Relaxed structures from a DFT study of an O vacancy near the interface of Al2O3 on 4H-SiC(0001)

They can include metastable forms and reference structures, such as a clean host or a free molecule. Learned potentials proposed many of the starting structures, and made any amorphous part.

A periodic cell (Al50C75H4O80Si75, charge +1, net moment 1 μB), relaxed in r2SCAN:
284
Lattice="11.0974 0 0 -0.4268 11.0892 0 0.2194 0.2714 24.2736" pbc="T T T"
C 8.167 0.809 0.14
C 10.3 3.08 0.222
C 7.283 3.747 0.218
C 4.256 4.435 0.168
C 6.431 6.675 0.189
C 3.468 7.518 0.246
C 0.416 8.209 0.187
C 0.041 0.081 0.294
C 5.158 1.521 0.323
C 8.648 8.901 0.257
C 5.576 9.669 0.264
C 2.575 10.464 0.266
C 2.189 2.326 0.374
C 1.267 5.238 0.357
C 9.434 5.981 0.416
Si 8.587 2.532 0.81
Si 4.717 6.176 0.79
Si 1.697 7.021 0.817
Si 6.878 8.4 0.804
Si 6.482 0.307 0.856
Si 0.435 1.836 0.882
Si 5.583 3.274 0.856
Si 7.705 5.455 0.879
Si 3.899 9.214 0.928
Si 0.856 9.892 0.878
Si 8.985 10.676 0.859
Si 3.47 1.067 0.978
Si 2.609 4.05 0.993
Si 10.683 4.745 1.05
Si 9.897 7.696 0.986
C 8.583 2.527 2.732
C 4.724 6.22 2.712
C 1.752 6.972 2.74
C 6.889 8.436 2.715
C 6.459 0.308 2.75
C 3.457 1.054 2.821
C 0.473 1.801 2.773
C 5.585 3.271 2.755
C 2.599 4.023 2.838
C 7.71 5.479 2.771
C 9.87 7.707 2.836
C 3.876 9.204 2.786
C 0.903 9.923 2.769
C 9.007 10.664 2.753
C 10.703 4.744 2.876
Si 1.74 0.556 3.418
Si 9.853 1.303 3.398
Si 6.879 2.039 3.386
Si 3.895 2.789 3.437
Si 8.981 4.243 3.431
Si 6.005 4.995 3.396
Si 3.032 5.757 3.412
Si 0.055 6.481 3.449
Si 8.149 7.204 3.409
Si 5.172 7.944 3.369
Si 2.172 8.69 3.413
Si 10.288 9.44 3.419
Si 7.305 10.162 3.388
Si 4.328 10.914 3.425
Si 0.893 3.51 3.459
C 1.749 0.555 5.305
C 9.858 1.302 5.295
C 6.872 2.034 5.285
C 3.89 2.778 5.317
C 0.9 3.51 5.332
C 8.995 4.25 5.316
C 6.011 4.998 5.29
C 3.034 5.743 5.304
C 0.053 6.474 5.326
C 8.149 7.211 5.299
C 5.168 7.949 5.274
C 2.179 8.686 5.303
C 10.29 9.44 5.304
C 7.3 10.162 5.284
C 4.316 10.908 5.305
Si 6.451 0.306 5.923
Si 3.458 1.049 5.933
Si 0.47 1.784 5.941
Si 8.571 2.526 5.934
Si 5.601 3.273 5.929
Si 2.61 4.013 5.941
Si 10.711 4.745 5.945
Si 7.719 5.489 5.932
Si 4.741 6.23 5.93
Si 1.757 6.965 5.949
Si 9.86 7.711 5.93
Si 6.87 8.441 5.927
Si 3.889 9.179 5.929
Si 0.9 9.918 5.936
Si 9.004 10.665 5.926
C 6.443 0.301 7.806
C 3.46 1.049 7.813
C 0.477 1.781 7.822
C 8.569 2.525 7.821
C 5.606 3.275 7.813
C 2.612 4.008 7.825
C 10.713 4.742 7.827
C 7.731 5.493 7.812
C 4.744 6.229 7.819
C 1.756 6.955 7.831
C 9.861 7.711 7.807
C 6.867 8.441 7.813
C 3.886 9.18 7.822
C 0.906 9.91 7.818
C 9.003 10.664 7.808
Si 8.138 0.795 8.447
Si 5.173 1.545 8.433
Si 10.281 3.008 8.443
Si 4.323 4.502 8.449
Si 8.574 8.937 8.447
Si 10.72 11.138 8.441
Si 2.188 2.281 8.452
Si 7.309 3.783 8.463
Si 1.326 5.229 8.464
Si 9.436 5.992 8.451
Si 6.455 6.714 8.466
Si 3.462 7.455 8.463
Si 0.471 8.183 8.457
Si 5.593 9.668 8.469
Si 2.607 10.418 8.459
C 8.118 0.787 10.344
C 5.174 1.556 10.305
C 10.27 2.992 10.324
C 4.325 4.494 10.344
C 9.454 6.005 10.323
C 8.57 8.943 10.325
C 10.726 11.122 10.325
C 2.196 2.284 10.362
C 7.319 3.802 10.379
C 1.327 5.21 10.369
C 6.463 6.709 10.353
C 3.453 7.448 10.361
C 0.481 8.169 10.352
C 5.582 9.661 10.377
C 2.607 10.428 10.364
Si 0.473 1.767 10.911
Si 8.554 2.51 10.905
Si 5.619 3.272 10.932
Si 8.996 10.66 10.917
Si 6.404 0.302 10.989
Si 3.485 1.069 10.965
Si 2.622 4.007 10.954
Si 10.689 4.732 10.951
Si 7.783 5.546 11.045
Si 4.76 6.224 10.959
Si 1.749 6.923 10.972
Si 9.856 7.726 10.967
Si 6.872 8.428 11.01
Si 3.873 9.17 10.968
Si 0.904 9.888 10.96
H 0.504 1.718 12.386
O 10.585 4.67 12.536
H 4.724 6.196 12.451
O 6.183 0.361 12.624
O 3.628 1.155 12.645
O 8.438 2.455 12.569
O 5.608 3.196 12.606
O 2.773 4.016 12.637
O 1.833 6.873 12.638
O 9.75 7.9 12.623
O 6.912 8.295 12.611
O 3.746 9.261 12.625
O 0.887 9.692 12.609
O 9.082 10.739 12.553
O 8.003 5.705 12.679
Al 4.249 10.838 13.486
Al 4.015 2.903 13.566
Al 8.118 7.432 13.562
Al 6.904 2.355 13.75
Al 9.353 4.104 13.659
Al 2.019 8.489 13.673
Al 10.174 9.44 13.69
Al 9.573 1.049 13.761
Al 2.555 5.427 13.925
O 10.331 2.625 14.144
O 10.486 11.124 14.43
O 7.967 1.029 14.609
O 5.131 1.939 14.645
O 7.735 3.765 14.601
O 8.709 8.914 14.624
O 2.721 10.145 14.623
O 3.933 4.395 14.735
O 2.881 7.088 14.732
O 0.483 8.761 14.781
O 2.043 1.679 14.9
Al 1.101 11.053 14.88
O 1.27 4.556 14.964
Al 0.715 2.805 15.054
O 9.76 5.233 15.053
O 5.153 10.46 15.147
O 7.625 6.829 15.252
Al 7.945 5.14 15.721
Al 6.692 11.174 15.774
Al 0.138 5.497 15.97
Al 3.827 9.607 16.073
Al 8.161 8.386 16.221
Al 4.733 1.36 16.253
Al 4.439 4.389 16.417
Al 2.846 7.154 16.486
O 10.971 2.389 16.637
O 0.98 6.887 16.638
Al 0.384 8.617 16.598
O 0.6 10.661 16.634
O 6.226 4.384 16.764
O 4.541 7.99 16.814
O 6.396 1.364 16.897
O 2.325 8.87 16.888
O 7.386 10.016 16.899
O 4.048 2.767 17.14
O 3.491 11.096 17.071
O 9.717 8.455 17.162
O 8.876 5.055 17.32
O 3.254 5.532 17.282
Al 0.247 0.94 17.557
O 0.332 4.711 17.639
Al 6.852 2.935 17.662
Al 10.033 3.564 17.737
O 7.303 7.455 17.733
Al 1.923 10.429 17.89
O 8.529 2.605 18.064
Al 5.633 7.768 18.185
O 1.851 1.093 18.39
Al 1.866 5.166 18.404
Al 8.646 6.468 18.356
Al 3.275 2.12 18.584
O 9.68 11.217 18.555
O 0.596 9.052 18.652
Al 7.133 10.315 18.672
O 5.564 9.467 18.874
Al 9.908 9.071 18.972
O 10.622 2.614 19.225
O 2.364 3.561 19.213
O 6.163 3.421 19.335
Al 9.153 1.46 19.384
O 2.689 10 19.419
O 4.599 1.178 19.48
O 5.362 6.405 19.486
O 9.77 7.26 19.454
O 7.365 0.808 19.558
O 8.215 9.359 19.641
Al 4.327 10.469 19.626
O 1.695 6.438 19.698
O 8.125 5.488 19.759
Al 1.826 8.37 19.82
Al 6.479 5.062 19.91
Al 0.992 2.84 20.113
Al 5.94 2.019 20.435
O 3.52 8.104 20.544
Al 9.315 6.309 20.945
O 1.508 1.365 21.041
Al 4.336 6.691 20.971
O 10.258 9.683 21.015
O 9.628 1.175 21.199
O 0.599 4.172 21.183
Al 1.398 5.798 21.424
Al 8.505 9.206 21.424
O 4.589 10.294 21.403
Al 11.153 0.281 21.488
O 4.427 2.521 21.609
O 3.316 5.375 21.579
O 8.028 7.438 21.637
O 1.458 8.862 21.553
O 7.204 2.331 21.797
O 6.385 5.07 21.751
O 10.9 6.826 21.752
O 9.178 4.714 22.037
Al 3.111 9.267 21.986
O 7.29 10.421 22
Al 2.98 1.418 22.113
Al 8.305 1.003 22.405
Al 7.618 3.948 22.535
Al 6.676 6.748 22.524
Al -0.026 8.521 22.51
Al 3.92 4.021 22.62
Al 5.754 9.927 22.637
Al 10.778 4.217 22.737
O 2.793 10.91 22.991
O 0.384 0.305 23.141
O 3.845 8.069 23.076
O 9.316 9.074 23.113
O 2.59 2.792 23.168
O 1.18 5.266 23.208
H 5.374 1.788 23.502
H 9.718 6.309 23.604

A periodic cell (Al50C75H4O80Si75, charge +2), relaxed in r2SCAN:
284
Lattice="11.0974 0 0 -0.4268 11.0892 0 0.2194 0.2714 24.2736" pbc="T T T"
C 8.162 0.842 0.141
C 7.268 3.78 0.229
C 4.284 4.492 0.166
C 3.553 7.602 0.221
C 0.4 8.264 0.154
C 0.045 0.163 0.345
C 5.165 1.565 0.343
C 10.283 3.125 0.263
C 1.246 5.284 0.339
C 6.506 6.769 0.29
C 5.601 9.732 0.347
C 2.585 10.506 0.259
C 2.206 2.38 0.351
C 9.396 6.068 0.373
C 8.601 8.957 0.442
Si 8.574 2.561 0.822
Si 4.767 6.228 0.755
Si 1.73 7.075 0.762
Si 6.487 0.359 0.894
Si 0.458 1.902 0.922
Si 5.568 3.317 0.884
Si 0.865 9.959 0.875
Si 8.987 10.753 0.887
Si 3.47 1.118 0.979
Si 2.631 4.098 0.958
Si 7.666 5.434 0.976
Si 9.925 7.776 1.044
Si 6.835 8.495 1.009
Si 3.914 9.282 0.971
Si 10.681 4.781 1.07
C 8.584 2.564 2.746
C 4.745 6.269 2.705
C 1.771 7.02 2.703
C 6.466 0.359 2.785
C 3.462 1.093 2.825
C 0.484 1.856 2.8
C 5.589 3.312 2.776
C 2.606 4.07 2.819
C 7.735 5.509 2.82
C 6.878 8.485 2.848
C 3.879 9.25 2.818
C 0.905 9.962 2.766
C 9.01 10.706 2.777
C 10.705 4.791 2.883
C 9.887 7.737 2.869
Si 1.748 0.599 3.427
Si 9.862 1.347 3.417
Si 6.881 2.082 3.414
Si 3.893 2.831 3.44
Si 6.002 5.035 3.419
Si 3.05 5.797 3.396
Si 5.158 7.98 3.424
Si 2.177 8.732 3.418
Si 10.297 9.486 3.439
Si 7.307 10.222 3.447
Si 4.332 10.961 3.448
Si 0.912 3.558 3.467
Si 8.996 4.266 3.464
Si 0.081 6.518 3.458
Si 8.159 7.242 3.461
C 1.754 0.586 5.309
C 9.863 1.336 5.308
C 6.877 2.072 5.306
C 3.892 2.813 5.319
C 0.909 3.548 5.335
C 9.006 4.279 5.335
C 6.017 5.035 5.305
C 3.041 5.779 5.295
C 0.068 6.506 5.33
C 8.16 7.24 5.331
C 5.163 7.98 5.309
C 2.18 8.718 5.307
C 10.294 9.473 5.315
C 7.307 10.204 5.322
C 4.321 10.943 5.322
Si 6.453 0.344 5.945
Si 3.462 1.084 5.939
Si 0.477 1.818 5.943
Si 5.603 3.306 5.94
Si 2.616 4.049 5.944
Si 4.741 6.261 5.947
Si 9.873 7.741 5.944
Si 6.873 8.475 5.949
Si 3.889 9.214 5.946
Si 0.906 9.951 5.943
Si 9.012 10.7 5.944
Si 8.577 2.556 5.952
Si 10.723 4.777 5.955
Si 7.726 5.516 5.952
Si 1.768 6.996 5.955
C 6.445 0.328 7.82
C 3.463 1.076 7.815
C 0.482 1.808 7.82
C 8.574 2.548 7.831
C 5.608 3.301 7.82
C 2.617 4.036 7.825
C 10.72 4.767 7.83
C 7.734 5.514 7.823
C 4.746 6.252 7.828
C 1.764 6.98 7.834
C 9.87 7.734 7.814
C 6.87 8.466 7.828
C 3.889 9.207 7.833
C 0.911 9.936 7.82
C 9.011 10.689 7.818
Si 5.174 1.571 8.437
Si 2.191 2.307 8.448
Si 10.288 3.031 8.444
Si 10.727 11.164 8.443
Si 8.144 0.816 8.451
Si 7.311 3.804 8.47
Si 4.326 4.526 8.455
Si 1.33 5.253 8.466
Si 9.441 6.011 8.455
Si 6.457 6.736 8.473
Si 3.467 7.48 8.469
Si 0.479 8.208 8.458
Si 8.58 8.958 8.45
Si 5.596 9.695 8.479
Si 2.611 10.443 8.459
C 8.125 0.799 10.341
C 5.174 1.573 10.304
C 10.276 3.007 10.32
C 4.326 4.512 10.348
C 9.455 6.015 10.323
C 0.486 8.188 10.349
C 8.574 8.954 10.322
C 10.73 11.142 10.322
C 2.197 2.301 10.353
C 7.321 3.812 10.383
C 1.325 5.226 10.368
C 6.463 6.724 10.356
C 3.458 7.468 10.364
C 5.588 9.684 10.39
C 2.611 10.445 10.357
Si 3.482 1.082 10.949
Si 0.478 1.784 10.909
Si 8.563 2.518 10.893
Si 5.617 3.287 10.931
Si 2.621 4.02 10.942
Si 9.003 10.668 10.907
Si 6.412 0.328 10.982
Si 10.688 4.743 10.955
Si 7.782 5.554 11.038
Si 4.761 6.241 10.964
Si 1.752 6.938 10.961
Si 9.861 7.734 10.951
Si 6.876 8.442 11.011
Si 3.878 9.191 10.966
Si 0.909 9.911 10.95
H 0.514 1.733 12.384
O 10.57 4.655 12.539
H 4.723 6.21 12.457
O 9.091 10.72 12.545
O 6.208 0.427 12.63
O 3.613 1.155 12.628
O 8.451 2.432 12.555
O 5.598 3.185 12.602
O 2.761 4.01 12.623
O 1.839 6.878 12.625
O 9.755 7.883 12.602
O 6.913 8.298 12.61
O 3.753 9.287 12.624
O 0.901 9.726 12.6
O 7.988 5.698 12.673
Al 4.005 2.88 13.536
Al 8.11 7.398 13.537
Al 4.259 10.878 13.493
Al 9.331 4.047 13.636
Al 2.053 8.488 13.626
Al 6.891 2.259 13.689
Al 10.16 9.412 13.652
Al 9.57 1.012 13.764
Al 2.55 5.404 13.904
O 10.323 2.588 14.143
O 10.463 11.075 14.449
O 7.967 0.973 14.601
O 5.083 1.847 14.605
O 7.702 3.695 14.553
O 8.715 8.854 14.596
O 2.712 10.112 14.623
O 3.917 4.349 14.71
O 2.902 7.064 14.713
O 0.497 8.712 14.702
Al 1.088 11.01 14.838
O 2.02 1.627 14.898
O 1.257 4.522 14.948
Al 0.708 2.765 15.046
O 9.711 5.192 15.037
O 5.16 10.401 15.131
O 7.589 6.78 15.234
Al 7.875 5.066 15.66
Al 6.699 11.11 15.764
Al 0.097 5.463 15.915
Al 3.82 9.56 16.039
Al 4.727 1.31 16.231
Al 8.161 8.308 16.172
Al 4.423 4.32 16.381
Al 2.839 7.105 16.459
Al 0.412 8.569 16.469
O 10.965 2.336 16.629
O 0.978 6.831 16.596
O 0.578 10.561 16.625
O 6.194 4.326 16.706
O 4.516 7.961 16.82
O 6.387 1.307 16.868
O 2.291 8.816 16.892
O 7.408 9.924 16.861
O 9.768 8.373 17.043
O 3.477 11.048 17.033
O 4.015 2.707 17.111
O 3.233 5.465 17.236
O 8.768 4.897 17.274
Al 0.18 0.844 17.506
Al 6.82 2.888 17.633
O 0.254 4.676 17.59
Al 9.987 3.476 17.699
O 7.309 7.384 17.733
Al 1.937 10.413 17.848
O 8.478 2.555 18.07
Al 5.642 7.739 18.155
Al 1.824 5.035 18.273
O 1.804 1.025 18.363
Al 8.443 6.197 18.353
O 9.517 11.273 18.441
Al 3.258 2.035 18.559
Al 7.296 10.273 18.642
Al 9.912 8.646 18.795
O 0.548 8.958 18.788
O 5.684 9.407 18.88
O 10.563 2.631 19.25
O 2.323 3.496 19.161
O 6.085 3.319 19.27
O 5.221 6.249 19.322
O 9.762 6.916 19.281
O 4.599 1.104 19.424
Al 9.112 1.456 19.389
O 2.752 9.963 19.356
O 7.376 0.711 19.579
O 1.948 6.312 19.642
O 8.414 9.26 19.6
Al 4.419 10.418 19.6
O 7.92 5.386 19.83
Al 1.892 8.438 19.82
Al 6.271 4.927 19.986
Al 0.961 2.787 20.095
Al 3.734 6.386 20.273
Al 5.905 1.951 20.429
O 3.588 8.052 20.512
Al 9.302 6.159 20.856
O 1.502 1.342 21.032
O 9.598 1.097 21.206
O 0.538 4.112 21.187
Al 8.533 9.215 21.383
O 10.286 9.68 21.406
O 4.65 10.257 21.381
O 3.243 5.289 21.546
Al 1.392 5.669 21.473
Al 11.156 0.318 21.588
O 4.427 2.427 21.568
O 10.944 6.797 21.623
O 8.203 7.399 21.557
O 1.567 8.805 21.562
O 5.975 4.66 21.725
O 7.192 2.269 21.789
Al 3.209 9.271 21.949
O 7.253 10.303 22.024
Al 2.971 1.448 22.14
O 9.104 4.715 22.063
Al 8.242 0.938 22.399
Al 7.456 3.944 22.518
Al 4.253 4.093 22.504
Al 0.092 8.45 22.457
Al 10.723 4.134 22.745
Al 5.689 9.755 22.728
O 2.813 10.912 22.982
O 4.154 8.318 23.088
O 0.434 0.575 23.208
O 2.653 2.839 23.168
O 1.086 5.279 23.216
Al 8.121 7.234 23.289
O 8.977 8.8 23.289
H 5.386 1.809 23.521
H 9.961 6.242 23.603

A periodic cell (Al50C75H4O80Si75, charge +2), relaxed in r2SCAN:
284
Lattice="11.0974 0 0 -0.4268 11.0892 0 0.2194 0.2714 24.2736" pbc="T T T"
C 8.187 0.816 0.134
C 0.467 8.238 0.126
C 10.326 3.094 0.244
C 7.308 3.764 0.226
C 4.281 4.463 0.16
C 6.46 6.705 0.201
C 3.555 7.567 0.225
C 0.067 0.11 0.298
C 5.184 1.545 0.325
C 8.678 8.915 0.253
C 5.609 9.706 0.301
C 2.599 10.494 0.296
C 2.212 2.355 0.37
C 1.296 5.264 0.353
C 9.467 5.999 0.408
Si 8.614 2.539 0.82
Si 4.749 6.192 0.794
Si 1.749 7.049 0.777
Si 6.91 8.44 0.826
Si 6.508 0.331 0.87
Si 0.463 1.857 0.901
Si 5.602 3.295 0.863
Si 7.748 5.465 0.905
Si 0.875 9.92 0.88
Si 9.012 10.694 0.857
Si 3.498 1.106 0.984
Si 2.637 4.074 0.994
Si 9.934 7.718 0.967
Si 3.946 9.249 0.965
Si 10.715 4.764 1.058
C 8.605 2.543 2.736
C 4.752 6.243 2.708
C 1.789 7 2.711
C 6.917 8.454 2.724
C 6.482 0.334 2.76
C 3.479 1.077 2.823
C 0.499 1.822 2.783
C 5.606 3.293 2.757
C 2.624 4.046 2.836
C 7.737 5.499 2.778
C 9.906 7.727 2.818
C 3.898 9.229 2.805
C 0.926 9.94 2.764
C 9.032 10.681 2.75
C 10.73 4.764 2.878
Si 1.763 0.576 3.424
Si 9.877 1.32 3.405
Si 6.901 2.059 3.396
Si 3.916 2.811 3.444
Si 9.009 4.258 3.438
Si 6.028 5.015 3.403
Si 3.058 5.779 3.41
Si 0.087 6.502 3.441
Si 8.181 7.226 3.412
Si 5.198 7.964 3.38
Si 2.195 8.71 3.418
Si 10.311 9.458 3.42
Si 7.328 10.185 3.397
Si 4.353 10.941 3.438
Si 0.919 3.53 3.467
C 1.768 0.57 5.307
C 9.877 1.317 5.298
C 6.891 2.054 5.29
C 3.909 2.796 5.319
C 0.92 3.526 5.335
C 9.016 4.266 5.316
C 6.031 5.016 5.292
C 3.053 5.763 5.301
C 0.078 6.493 5.319
C 8.174 7.228 5.298
C 5.188 7.966 5.278
C 2.197 8.702 5.304
C 10.309 9.456 5.302
C 7.321 10.179 5.287
C 4.335 10.927 5.312
Si 6.47 0.324 5.93
Si 3.476 1.066 5.939
Si 0.488 1.799 5.945
Si 8.591 2.542 5.939
Si 5.62 3.29 5.934
Si 2.628 4.031 5.945
Si 10.732 4.763 5.947
Si 7.74 5.505 5.935
Si 4.759 6.248 5.934
Si 9.883 7.726 5.933
Si 6.892 8.458 5.931
Si 3.908 9.197 5.935
Si 0.918 9.934 5.941
Si 9.024 10.68 5.931
Si 1.776 6.982 5.954
C 6.458 0.315 7.809
C 3.474 1.062 7.816
C 0.491 1.793 7.824
C 8.585 2.538 7.822
C 5.62 3.289 7.815
C 2.626 4.023 7.826
C 10.728 4.756 7.826
C 7.746 5.506 7.812
C 4.758 6.243 7.82
C 1.771 6.969 7.834
C 9.878 7.723 7.809
C 6.882 8.454 7.816
C 3.901 9.194 7.826
C 0.92 9.923 7.822
C 9.02 10.676 7.812
Si 8.154 0.806 8.449
Si 5.187 1.558 8.435
Si 10.296 3.021 8.445
Si 10.735 11.15 8.448
Si 2.202 2.294 8.453
Si 7.323 3.796 8.464
Si 4.336 4.516 8.45
Si 1.338 5.242 8.466
Si 9.45 6.004 8.456
Si 6.469 6.727 8.467
Si 3.476 7.469 8.467
Si 0.484 8.197 8.464
Si 8.589 8.948 8.45
Si 5.608 9.682 8.473
Si 2.62 10.43 8.464
C 8.13 0.795 10.343
C 5.183 1.566 10.306
C 10.281 3.002 10.326
C 4.333 4.505 10.344
C 9.462 6.013 10.329
C 8.58 8.949 10.328
C 10.736 11.131 10.334
C 2.205 2.294 10.361
C 7.329 3.809 10.379
C 1.332 5.219 10.37
C 6.471 6.717 10.354
C 3.463 7.46 10.366
C 0.488 8.18 10.361
C 5.595 9.674 10.383
C 2.616 10.436 10.369
Si 0.483 1.778 10.915
Si 8.564 2.515 10.901
Si 5.626 3.283 10.927
Si 2.629 4.016 10.948
Si 9.005 10.665 10.92
Si 6.416 0.317 10.989
Si 3.492 1.078 10.962
Si 10.695 4.739 10.96
Si 7.789 5.551 11.045
Si 4.769 6.234 10.962
Si 1.757 6.932 10.969
Si 9.861 7.732 10.974
Si 6.88 8.435 11.013
Si 3.886 9.182 10.973
Si 0.914 9.898 10.975
H 0.516 1.731 12.392
O 10.578 4.666 12.546
H 4.733 6.202 12.454
O 6.198 0.401 12.632
O 3.627 1.161 12.646
O 8.44 2.447 12.564
O 5.606 3.201 12.6
O 2.771 4.019 12.632
O 1.833 6.871 12.635
O 9.741 7.894 12.63
O 6.908 8.291 12.613
O 3.767 9.28 12.629
O 0.897 9.701 12.63
O 9.078 10.729 12.558
O 7.997 5.696 12.684
Al 4.022 2.912 13.549
Al 4.253 10.855 13.48
Al 9.321 4.092 13.646
Al 8.094 7.411 13.575
Al 6.89 2.313 13.725
Al 2.002 8.469 13.677
Al 10.137 9.414 13.706
Al 9.563 1.035 13.765
Al 2.536 5.415 13.916
O 10.312 2.615 14.149
O 10.459 11.092 14.454
O 7.962 1.01 14.614
O 5.115 1.938 14.638
O 7.707 3.735 14.581
O 8.678 8.876 14.64
O 2.704 10.114 14.638
O 3.906 4.383 14.735
O 2.849 7.061 14.738
O 0.459 8.698 14.779
O 2.013 1.645 14.921
Al 1.085 11.024 14.857
O 1.247 4.54 14.965
O 9.702 5.236 15.048
Al 0.694 2.782 15.057
O 5.129 10.495 15.163
O 7.566 6.808 15.274
Al 7.867 5.104 15.706
Al 6.7 11.16 15.789
Al 0.089 5.501 15.914
Al 3.822 9.582 16.064
Al 4.73 1.308 16.23
Al 8.098 8.352 16.236
Al 4.435 4.334 16.401
Al 2.868 7.143 16.488
O 10.941 2.352 16.64
Al 0.382 8.574 16.588
O 0.588 10.6 16.625
O 6.2 4.327 16.728
O 0.999 6.826 16.677
O 4.546 7.981 16.73
O 6.376 1.327 16.902
O 2.318 8.849 16.918
O 7.407 10.003 16.906
O 4.035 2.719 17.132
O 9.696 8.407 17.139
O 3.485 11.065 17.104
O 8.753 4.988 17.321
O 3.257 5.491 17.311
Al 0.216 0.879 17.504
Al 6.837 2.898 17.634
O 0.205 4.68 17.569
Al 9.949 3.511 17.707
O 7.188 7.462 17.813
Al 1.915 10.433 17.879
O 8.498 2.512 18.03
Al 1.754 5.056 18.235
Al 5.43 7.762 18.27
O 1.81 1.07 18.361
Al 8.505 6.398 18.355
O 9.676 11.203 18.546
Al 3.255 2.063 18.564
O 0.585 8.956 18.636
Al 7.164 10.267 18.684
Al 9.902 8.94 18.912
O 5.578 9.504 18.856
O 2.313 3.525 19.142
O 10.54 2.648 19.266
O 6.185 3.331 19.33
Al 9.142 1.418 19.383
O 5.336 6.092 19.357
O 9.724 7.164 19.402
O 3.665 7.836 19.43
O 4.577 1.136 19.514
O 2.604 10.077 19.507
O 7.366 0.756 19.591
Al 1.953 8.382 19.64
Al 4.296 10.427 19.608
O 1.812 6.212 19.667
O 8.297 9.357 19.683
O 8.107 5.404 19.791
Al 6.479 4.936 19.969
Al 3.686 6.201 19.978
Al 0.949 2.829 20.091
Al 5.968 1.94 20.411
Al 9.312 6.237 20.904
O 1.498 1.373 21.021
O 10.425 9.611 21.096
O 9.593 1.044 21.203
O 0.596 4.135 21.209
O 4.539 10.052 21.361
Al 11.164 0.267 21.508
O 3.301 5.359 21.495
Al 1.38 5.759 21.459
O 1.748 8.45 21.472
Al 8.532 9.177 21.458
O 4.431 2.542 21.596
O 8.009 7.39 21.619
O 10.892 6.777 21.691
O 7.198 2.259 21.806
O 6.405 5.011 21.809
O 7.211 10.293 22.03
Al 2.961 1.492 22.09
O 9.175 4.681 22.058
Al 3.062 9.371 22.158
Al 8.257 0.892 22.408
Al 0.044 8.45 22.434
Al 7.644 3.842 22.556
Al 3.96 4.067 22.595
Al 6.904 6.531 22.639
Al 5.667 9.736 22.692
Al 10.786 4.186 22.759
O 2.769 10.967 22.979
O 0.435 0.402 23.149
O 4.11 8.256 23.061
O 9.331 9.053 23.11
O 2.603 2.845 23.167
O 1.184 5.28 23.213
H 5.396 1.804 23.504
H 9.751 6.304 23.595
